Relaxed point defects in DyAl3C3 (R3m)

Each is one defect in a periodic cell, named by the atoms that it adds and removes. Nearby atoms may have rearranged, and its site needn't be the most stable one. Unless it was free, the lattice is the bulk crystal's, which may come from another functional.

Dy in place of one C atom (Al27C26Dy10, charge +4, atomic moments summing to 0.6 μB), loosely relaxed in r2SCAN+rVV10:
63
Lattice="-1.7084 -4.9318 8.6567 -3.4169 -3.9455 -8.6567 5.1253 -8.8773 0" pbc="T T T"
C 1.718 -12.828 -7
C -1.71 -6.891 -6.964
C -0.008 -9.859 -6.905
Al 0.052 -11.868 -6.417
Al -1.734 -8.82 -6.37
Al -3.365 -5.887 -6.387
Al -0.07 -9.899 -4.76
Al 1.713 -12.823 -4.572
Al -1.714 -6.9 -4.558
C 0.012 -11.842 -4.358
C -1.714 -8.871 -4.347
C 1.714 -8.863 -4.3
C -3.387 -5.897 -4.344
C -0.033 -5.895 -4.336
C -1.708 -2.992 -4.348
Al 1.063 -9.274 -2.462
Al -0.017 -11.829 -2.361
Al -1.714 -8.914 -2.356
Al -3.384 -5.922 -2.363
Al 0.026 -5.924 -2.358
Al -1.681 -2.972 -2.367
C 0.043 -13.78 -1.497
C -1.669 -10.861 -1.495
C 1.714 -10.883 -1.506
C -3.327 -7.885 -1.497
C 0.022 -7.898 -1.507
C -1.69 -4.934 -1.495
C 1.728 -4.928 -1.502
C 0.048 -2.04 -1.503
Dy 1.729 -12.827 -0.094
Dy -1.695 -6.894 -0.054
Dy 0.047 -15.767 -0.046
Dy -3.374 -9.884 0.01
Dy 3.432 -9.904 -0.036
Dy 0 -3.951 -0.048
Dy -1.705 -12.787 0.059
Dy -0.016 -9.871 0.067
Dy 1.667 -6.873 0.065
C -1.716 -8.879 1.689
C -0.012 -5.91 1.74
C 1.699 -14.815 1.765
C -0.018 -11.824 1.793
C 3.431 -11.816 1.766
C 1.701 -8.876 1.756
Al 0.01 -13.813 2.259
Al 1.721 -10.858 2.266
Al -1.78 -10.804 2.3
Al -3.414 -7.949 2.266
Al -0.055 -7.893 2.29
Al -1.718 -4.922 2.255
Al 1.699 -14.907 3.934
Al -0.115 -11.771 3.902
Al 3.508 -11.774 3.944
Al 1.705 -8.809 3.913
Al 0.007 -5.922 3.991
Al -1.711 -8.869 4.1
C -0.003 -7.886 4.31
C 1.7 -10.874 4.364
C -1.776 -4.892 4.387
Dy 1.603 -12.784 5.784
Al 1.735 -10.124 6.214
Al 0.039 -7.864 6.3
Al -1.216 -5.211 6.297

Al in place of one C atom (Al28C26Dy9, charge -1), loosely relaxed in r2SCAN+rVV10:
63
Lattice="-1.7084 -4.9318 8.6567 -3.4169 -3.9455 -8.6567 5.1253 -8.8773 0" pbc="T T T"
C 1.722 -12.831 -6.943
C -0.02 -9.836 -6.942
C -1.71 -6.889 -6.923
Al 0.007 -11.84 -6.492
Al -1.716 -8.864 -6.408
Al -3.426 -5.913 -6.392
Al -0.032 -9.883 -4.713
Al 1.697 -12.815 -4.647
Al -1.713 -6.904 -4.622
C 0.001 -11.835 -4.382
C -1.711 -8.88 -4.36
C 1.688 -8.894 -4.373
C -3.412 -5.913 -4.348
C 0.006 -5.918 -4.336
C -1.708 -2.961 -4.347
Al -0.006 -11.83 -2.365
Al 1.344 -9.098 -2.405
Al -3.4 -5.908 -2.359
Al -0.01 -5.912 -2.351
Al -1.708 -2.975 -2.358
Al -1.704 -8.888 -2.349
C 0.036 -13.736 -1.532
C -1.697 -10.853 -1.508
C 1.664 -10.914 -1.531
C -3.337 -7.897 -1.522
C -0.071 -7.923 -1.507
C -1.695 -4.935 -1.542
C 1.708 -4.849 -1.503
C 0.052 -2.036 -1.521
Dy 0.023 -15.775 -0.142
Dy 1.714 -12.824 -0.069
Dy 3.426 -9.885 -0.143
Dy -1.71 -6.888 -0.062
Dy 1.693 -6.89 -0.135
Dy -0.013 -3.947 -0.068
Dy -1.699 -12.793 -0.017
Dy -3.379 -9.88 -0.003
Dy -0.015 -9.88 -0.017
C 1.697 -14.796 1.733
C -0.003 -11.833 1.743
C 3.412 -11.829 1.737
C -1.722 -8.88 1.732
C 1.676 -8.876 1.717
C -0.018 -5.909 1.74
Al -0.012 -7.889 2.249
Al 0 -13.816 2.252
Al -1.697 -10.853 2.299
Al 1.717 -10.845 2.251
Al -3.424 -7.882 2.265
Al -1.732 -4.917 2.259
Al 1.712 -8.841 3.944
Al 3.421 -11.813 4.047
Al -1.709 -8.87 4.037
Al 0.011 -5.924 3.975
Al 1.69 -14.807 4.055
Al 0.004 -11.838 4.065
C 1.717 -10.825 4.285
C 0.005 -7.885 4.297
C -1.719 -4.923 4.309
Al 1.722 -10.424 6.252
Al 0.017 -7.885 6.308
Al -1.333 -5.147 6.271
Al 1.699 -12.819 6.448
